Relaxed structures: amorphous Ge33.5S66.5

A learned potential made each cell by melting and quenching, and set its density. DFT then relaxed only the atoms.

A cell of the glass (Ge27S53), relaxed in r2SCAN-D3:
80
Lattice="13.3903 0 0 0 13.3903 0 0 0 13.3903" pbc="T T T"
S 0.297 2.304 0.471
S 4.182 2.152 0.562
Ge 3.819 6.465 0.638
S 8.553 7.617 0.671
Ge 0.998 8.634 0.995
Ge 1.093 12.555 1.131
Ge 9.148 13.383 1.139
S 2.222 10.548 1.353
Ge 6.471 7.484 1.454
Ge 2.233 2.232 1.602
S 12.421 5.15 1.593
S 10.163 2.07 1.739
S 5.442 5.51 1.808
S 12.428 12.626 1.93
Ge 12.229 1.495 2.054
S 2.234 7.182 2.05
S 12.484 8.817 2.057
S 2.376 0.24 2.592
Ge 8.932 8.431 2.731
S 9.929 10.406 2.714
S 7.3 13.382 2.716
S 2.39 3.931 3.029
Ge 12.069 6.8 3.038
Ge 0.207 4.284 3.306
S 6.817 8.527 3.396
S 10.063 6.977 3.99
S 12.79 2.356 4.057
S 13.337 6.014 4.705
Ge 8.211 13.191 4.664
S 10.469 13.205 4.679
Ge 10.084 11.026 4.872
S 4.124 7.317 5.03
S 4.019 0.013 5.566
S 8.055 11.163 5.729
S 7.545 1.498 5.974
S 11.698 9.915 5.951
Ge 4.488 5.269 6.182
S 2.743 10.148 6.79
Ge 5.72 0.676 6.856
Ge 4.179 8.432 6.885
S 6.652 5.405 7.134
Ge 3.764 12.042 7.33
S 6.052 8.897 7.944
S 10.631 6.026 7.968
S 3.307 6.582 8.043
S 5.902 12.121 7.965
Ge 11.244 10.188 8.116
S 5.02 2.272 8.247
S 11.054 2.785 8.614
S 11.032 12.318 8.686
Ge 6.36 6.812 8.76
S 9.364 9.275 8.844
S 11.861 4.639 8.87
S 2.445 12.956 8.9
S 13.07 9.296 9.069
S 8.074 1.438 9.524
Ge 3.91 1.058 9.721
Ge 9.785 7.24 9.652
S 4.368 6.415 9.768
Ge 9.884 2.294 10.501
S 7.76 6.819 10.491
S 2.633 2.588 10.691
Ge 10.354 12.182 10.818
Ge 12.303 9.042 11.138
Ge 7.256 0.279 11.206
S 8.211 11.648 11.207
S 5.065 13.239 11.212
S 6.052 3.87 11.393
S 11.16 7.164 11.428
S 10.98 0.72 11.707
S 9.579 4.022 11.763
S 0.965 8.599 12.112
Ge 4.059 3.484 12.178
S 11.434 10.761 12.213
Ge 2.662 10.857 12.271
S 1.368 12.735 12.34
S 2.701 5.24 12.594
S 7.491 1.229 13.207
Ge 7.682 3.653 13.159
S 5.01 8.224 13.305

A cell of the glass (Ge27S54), relaxed in r2SCAN-D3:
81
Lattice="13.4472 0 0 0 13.4472 0 0 0 13.4472" pbc="T T T"
S 12.786 6.288 0.28
Ge 8.453 12.792 0.307
S 9.392 7.522 0.756
S 10.588 13.344 0.795
S 0.341 2.156 0.914
Ge 11.565 8.068 0.915
Ge 8.507 9.522 1.201
Ge 2.349 11.684 1.2
Ge 1.981 3.834 1.447
S 1.866 9.376 1.448
Ge 11.292 11.375 1.541
Ge 5.581 11.192 1.675
S 4.02 2.349 1.835
S 6.918 12.962 1.914
S 6.471 9.173 2.039
S 10.714 3.375 2.279
Ge 12.867 2.79 2.774
S 9.661 10.534 2.801
S 13.053 11.743 2.855
S 12.305 8.019 3.017
Ge 0.389 9.63 3.002
S 3.961 11.726 2.993
S 0.928 4.132 3.59
S 12.257 1.193 4.251
Ge 9.779 3.402 4.288
S 8.069 4.837 4.453
S 8.962 1.342 4.808
S 1.472 9.332 4.944
S 9.32 8.002 5.237
S 1.781 12.928 5.228
S 5.173 2.063 5.631
S 11.208 4.494 5.639
S 11.576 10.831 5.727
Ge 9.467 5.869 5.839
Ge 0.263 0.985 5.88
Ge 7.217 1.263 6.201
Ge 13.415 9.813 6.49
S 4.294 10.519 6.524
S 7.273 12.504 6.454
S 1.283 2.781 6.75
Ge 10.589 9.084 6.72
S 5.51 5.404 6.818
Ge 2.634 11.93 7.04
S 12.416 7.972 7.318
Ge 5.506 3.285 7.44
S 12.347 0.536 7.613
Ge 5.552 11.884 7.761
S 9.145 5.736 8.028
S 6.325 8.297 8.03
S 7.367 2.365 8.17
S 1.017 10.871 8.162
Ge 7.004 6.209 8.261
S 9.756 10.267 8.44
S 3.893 13.265 8.353
Ge 0.097 2.153 8.518
S 3.769 3.662 9.081
S 12.274 3.796 9.291
S 0.986 6.807 9.792
S 6.402 11.348 9.793
Ge 7.089 9.235 9.881
S 9.31 9.01 9.99
S 1.216 0.973 10.051
S 3.488 9.193 10.084
S 6.85 5.208 10.219
Ge 2.75 2.368 10.734
Ge 0.089 4.959 10.701
Ge 4.683 5.231 10.667
Ge 2.968 7.111 10.747
S 4.231 1.157 11.778
S 1.843 4.105 11.832
S 6.454 8.264 11.805
S 7.793 0.771 12.144
S 11.867 5.362 12.129
Ge 4.437 9.159 12.101
S 4.801 4.727 12.839
S 8.356 10.797 12.816
S 3.159 7.532 12.937
S 4.454 11.188 13.069
S 7.302 2.402 13.272
S 11.894 10.006 13.313
Ge 5.024 2.558 13.385

A cell of the glass (Ge27S54), relaxed in r2SCAN-D3:
81
Lattice="13.4472 0 0 0 13.4472 0 0 0 13.4472" pbc="T T T"
S 8.844 4.271 0.202
S 11.785 1.262 0.343
Ge 13.191 5.434 0.423
S 3.846 13.433 0.705
S 3.819 6.093 0.813
S 1.24 3.821 1.144
S 6.965 10.953 1.118
Ge 1.552 13.177 1.143
Ge 0.148 1.833 1.483
S 3.552 9.826 1.618
Ge 10.635 7.507 1.839
Ge 4.961 11.528 1.908
Ge 8.463 4.969 2.272
S 11.98 5.762 2.279
S 8.144 12.088 2.343
S 6.347 4.316 2.48
S 8.626 7.141 2.703
S 11.172 9.504 2.728
S 1.133 12.186 3.088
S 1.057 8.277 3.294
Ge 2.2 10.204 3.341
S 12.553 2.004 3.435
S 5.088 12.423 3.834
S 9.455 3.865 3.982
Ge 12.612 8.853 4.302
Ge 7.199 11.165 4.337
S 2.496 1.912 4.445
Ge 6.317 4.093 4.694
Ge 0.543 2.835 4.933
S 1.053 5.003 4.903
S 3.184 10.291 5.343
S 5.805 2.026 5.377
S 8.319 4.795 5.431
S 4.469 5.119 5.405
S 11.623 7.216 5.434
S 8.037 12.917 5.716
Ge 3.876 3.01 5.819
S 13.002 10.507 5.757
Ge 13.391 6.268 6.391
Ge 1.462 9.726 6.656
S 13.107 2.114 6.853
S 11.701 3.583 7.141
S 1.484 7.575 7.321
S 8.598 9.697 7.382
Ge 8.611 11.929 7.564
S 4.474 12.936 7.683
S 3.029 2.925 7.89
S 10.722 12.623 7.913
S 12.654 5.113 8.149
S 4.839 9.414 8.084
S 6.966 6.748 8.172
S 1.644 10.825 8.616
Ge 6.963 8.926 8.678
Ge 4.268 1.367 8.848
Ge 3.837 11.208 8.943
S 6.289 2.255 8.995
S 7.513 12.104 9.527
Ge 4.154 5.894 9.889
Ge 10.729 13.427 9.954
Ge 7.386 0.766 10.203
S 12.773 0.831 10.257
S 9.368 1.72 10.346
S 9.501 5.687 10.362
Ge 7.429 6.536 10.366
S 3.119 1.196 10.767
S 7.386 8.745 10.85
S 3.454 7.945 10.966
S 4.278 11.198 11.163
S 2.53 4.684 11.434
S 5.977 5.275 11.352
S 10.739 12.021 11.706
Ge 4.449 13.282 11.893
S 12.094 4.545 12.173
Ge 12.491 13.285 12.233
S 6.509 0.576 12.268
Ge 10.166 5.636 12.466
Ge 2.623 6.686 12.499
S 0.828 12.082 12.803
S 10.43 7.766 13.088
S 0.62 7.358 13.204
Ge 3.726 3.973 13.399

A cell of the glass (Ge27S53), relaxed in r2SCAN-D3:
80
Lattice="13.3903 0 0 0 13.3903 0 0 0 13.3903" pbc="T T T"
S 6.585 1.614 0.152
S 0.614 7.312 0.25
S 3.263 3.639 0.646
S 9.05 9.217 0.693
Ge 9.29 11.368 1.061
S 11.497 11.664 1.141
S 3.772 0.052 1.223
Ge 4.736 2.073 1.308
S 4.287 7.858 1.516
S 1.284 11.05 1.898
S 0.285 1.225 1.994
S 10.04 1.423 2.243
S 12.289 4.77 2.205
S 9.179 6.44 2.326
Ge 0.159 6.592 2.307
Ge 11.829 0.091 2.439
Ge 1.92 13.129 2.442
Ge 9.621 8.644 2.859
S 8.108 11.84 2.905
S 6.86 4.453 3.29
S 12.36 8.266 3.268
S 1.827 5.892 3.542
Ge 3.279 7.56 3.474
Ge 5.502 2.683 3.566
Ge 10.721 5.546 3.61
Ge 9.372 0.013 3.866
S 3.467 3.135 4.403
S 2.557 9.434 4.458
S 11.416 12.758 4.514
S 2.26 12.884 4.633
S 4.988 6.866 4.717
S 11.751 7.118 4.871
S 10.086 3.924 4.989
Ge 7.949 4.548 5.247
Ge 6.428 1.59 5.561
Ge 3.054 1.359 5.677
S 8.423 0.573 5.77
S 8.114 6.758 5.869
S 2.292 8.602 6.326
Ge 4.31 7.703 6.65
S 4.867 0.605 6.791
S 6.897 3.445 6.816
S 1.447 2.277 6.886
S 5.908 9.017 7.533
Ge 8.918 6.741 7.898
S 0.03 5.615 8.19
S 10.693 7.886 8.23
S 4.175 6.226 8.315
S 10.976 3.035 8.721
S 12.97 0.019 8.767
Ge 1.528 1.215 8.881
Ge 5.804 7.499 9.146
S 3.231 0.168 9.412
S 7.684 6.179 9.549
S 8.84 0.367 9.6
Ge 12.398 6.953 9.628
Ge 12.748 4.045 9.665
S 8.266 10.375 9.798
S 0.135 8.686 10.317
S 1.056 2.885 10.419
S 6.287 10.465 10.416
Ge 10.049 2.005 10.487
S 5.15 3.503 10.825
S 11.345 11.22 10.795
Ge 12.644 13.102 10.898
Ge 9.247 12.019 10.953
S 5.871 8.625 11.134
S 11.889 5.489 11.199
S 8.986 3.659 11.594
S 3.278 6.427 11.665
S 11.483 1.288 12.01
S 1.065 12.844 12.13
Ge 6.895 3.378 12.232
Ge 12.298 9.239 12.287
S 2.835 9.864 12.277
Ge 4.451 4.776 12.532
S 8.285 12.53 12.847
Ge 0.877 10.798 13.013
S 6.473 5.29 13.332
Ge 2.771 7.907 13.277

A cell of the glass (Ge27S54), relaxed in r2SCAN-D3:
81
Lattice="13.4472 0 0 0 13.4472 0 0 0 13.4472" pbc="T T T"
S 7.188 5.201 0.043
S 4.716 12.056 0.293
S 11.716 2.291 0.63
S 6.77 9.063 0.557
S 6.682 1.671 0.66
Ge 8.42 10.486 1.032
S 10.331 9.359 1.3
Ge 5.268 10.333 1.596
Ge 3.628 7.27 1.843
S 3.264 9.471 1.884
Ge 4.827 2.841 2.098
S 0.815 13.049 2.194
Ge 12.648 3.14 2.493
S 1.401 3.233 2.47
S 11.676 5.162 2.546
S 1.606 6.619 2.569
S 8.399 0.165 2.741
S 5.47 6.408 2.7
S 4.112 0.851 2.99
Ge 12.072 12.826 3.029
Ge 1.95 1.156 3.21
Ge 7.971 11.5 3.202
S 6.622 3.237 3.54
Ge 10.05 8.95 3.507
S 8.385 7.491 3.645
S 5.887 10.933 3.661
S 11.767 1.724 4.024
Ge 7.429 1.378 4.343
S 11.937 8.251 4.447
Ge 11.74 6.021 4.601
S 9.465 10.756 4.666
Ge 1.799 6.189 4.764
Ge 4.994 6.348 4.896
S 3.465 4.775 5.196
S 4.097 8.384 5.273
S 12.5 12.233 5.282
S 1.799 1.334 5.447
S 6.233 0.063 5.71
Ge 13.142 0.804 5.706
S 0.033 5.244 5.723
S 8.989 1.993 5.826
Ge 8.491 6.812 5.76
S 10.083 5.247 5.876
S 2.256 7.941 6.078
S 6.65 5.628 6.176
Ge 7.563 1.04 7.192
S 8.738 8.438 7.298
S 12.405 1.582 7.654
S 1.54 12.351 8.198
S 6.332 2.413 8.438
S 12.983 9.096 8.495
S 8.609 13.348 8.797
Ge 0.436 0.659 9.085
S 1.373 5.703 9.094
S 10.911 6.043 9.114
Ge 9.023 7.231 9.176
Ge 0.856 10.639 9.494
S 2 2.223 9.62
S 7.295 5.832 9.579
Ge 0.696 7.723 9.859
Ge 7.335 1.241 10.017
S 2.4 9.156 10.177
S 12.06 3.243 10.445
Ge 0.752 3.924 10.38
S 5.922 7.095 10.472
S 12.547 13.236 10.671
S 5.696 0.131 11.008
S 9.473 8.398 11.028
Ge 11.094 6.845 11.194
S 8.574 2.523 11.328
S 0.207 11.662 11.381
S 4.936 3.747 11.477
S 13.075 7.623 11.806
Ge 5.429 5.806 12.25
Ge 6.835 3.236 12.515
Ge 12.211 3.874 12.581
S 0.951 4.342 12.565
S 10.617 5.422 12.844
S 8.52 12.078 12.882
Ge 6.513 13.096 13.005
S 3.662 6.885 13.06

A cell of the glass (Ge27S53), relaxed in r2SCAN-D3:
80
Lattice="13.3903 0 0 0 13.3903 0 0 0 13.3903" pbc="T T T"
Ge 6.587 2.625 0.032
S 1.825 5.632 0.143
Ge 3.386 10.996 0.058
S 0.126 2.535 0.403
S 4.591 3.242 0.791
Ge 11.398 2.829 0.974
S 0.059 11.511 1.01
S 9.738 12.387 1.004
Ge 8.586 10.465 1.097
S 10.711 4.956 1.185
S 7.269 6.261 1.292
S 10.172 9.017 1.617
S 7.845 2.584 1.881
Ge 8.659 4.683 2.058
S 6.821 10.391 2.612
Ge 6.807 13.097 2.624
S 11.01 1.665 2.825
Ge 0.341 11.955 3.173
S 1.114 0.638 3.615
Ge 11.047 9.618 3.604
S 12.614 8.069 3.705
S 4.955 0.133 4.004
Ge 12.806 1.965 4.139
S 11.709 11.666 4.119
S 8.925 5.002 4.224
S 8.555 12.782 4.214
S 0.236 4.036 4.329
S 1.826 10.677 4.291
Ge 7.955 10.748 4.58
S 5.232 3.796 4.67
S 5.9 7.077 5.121
Ge 0.562 9.088 5.186
S 9.464 9.24 5.152
Ge 6.913 5.138 5.257
Ge 5.589 1.703 5.387
S 7.716 1.622 6.059
S 2.026 7.695 6.121
S 12.073 1.798 6.255
S 6.506 10.505 6.352
Ge 13.062 3.798 6.485
S 12.81 9.581 7.047
Ge 6.764 7.796 7.17
S 4.443 1.287 7.274
S 7.765 5.056 7.367
S 9.686 12.403 7.439
S 11.828 5.404 7.453
Ge 7.364 2.905 7.801
S 1.381 3.906 7.931
Ge 1.26 8.672 7.998
Ge 7.854 11.225 7.986
S 4.799 7.837 8.348
S 5.213 2.783 8.463
S 2.272 10.519 8.669
Ge 0.064 5.365 8.991
S 8.988 9.546 9.117
Ge 8.883 0.204 9.168
S 9.072 2.383 9.192
S 6.85 12.678 9.3
S 0.907 7.299 9.719
S 5.468 9.179 9.796
Ge 11.062 10.631 9.812
Ge 3.516 10.155 10.514
S 12.515 4.582 10.904
S 10.084 12.78 10.878
S 8.397 6.73 11.058
S 2.612 3.417 11.159
Ge 8.83 8.865 11.352
S 4.199 12.015 11.42
S 7.284 3.851 11.746
S 10.959 9.22 11.664
S 4.826 6.475 12.065
S 2.508 9.156 12.154
Ge 0.793 4.084 12.282
S 6.845 0.567 12.492
Ge 6.911 5.888 12.508
S 10.211 2.164 12.583
Ge 9.057 0.296 12.746
Ge 3.657 4.677 12.7
S 7.38 9.931 12.67
S 1.526 12.463 13.342
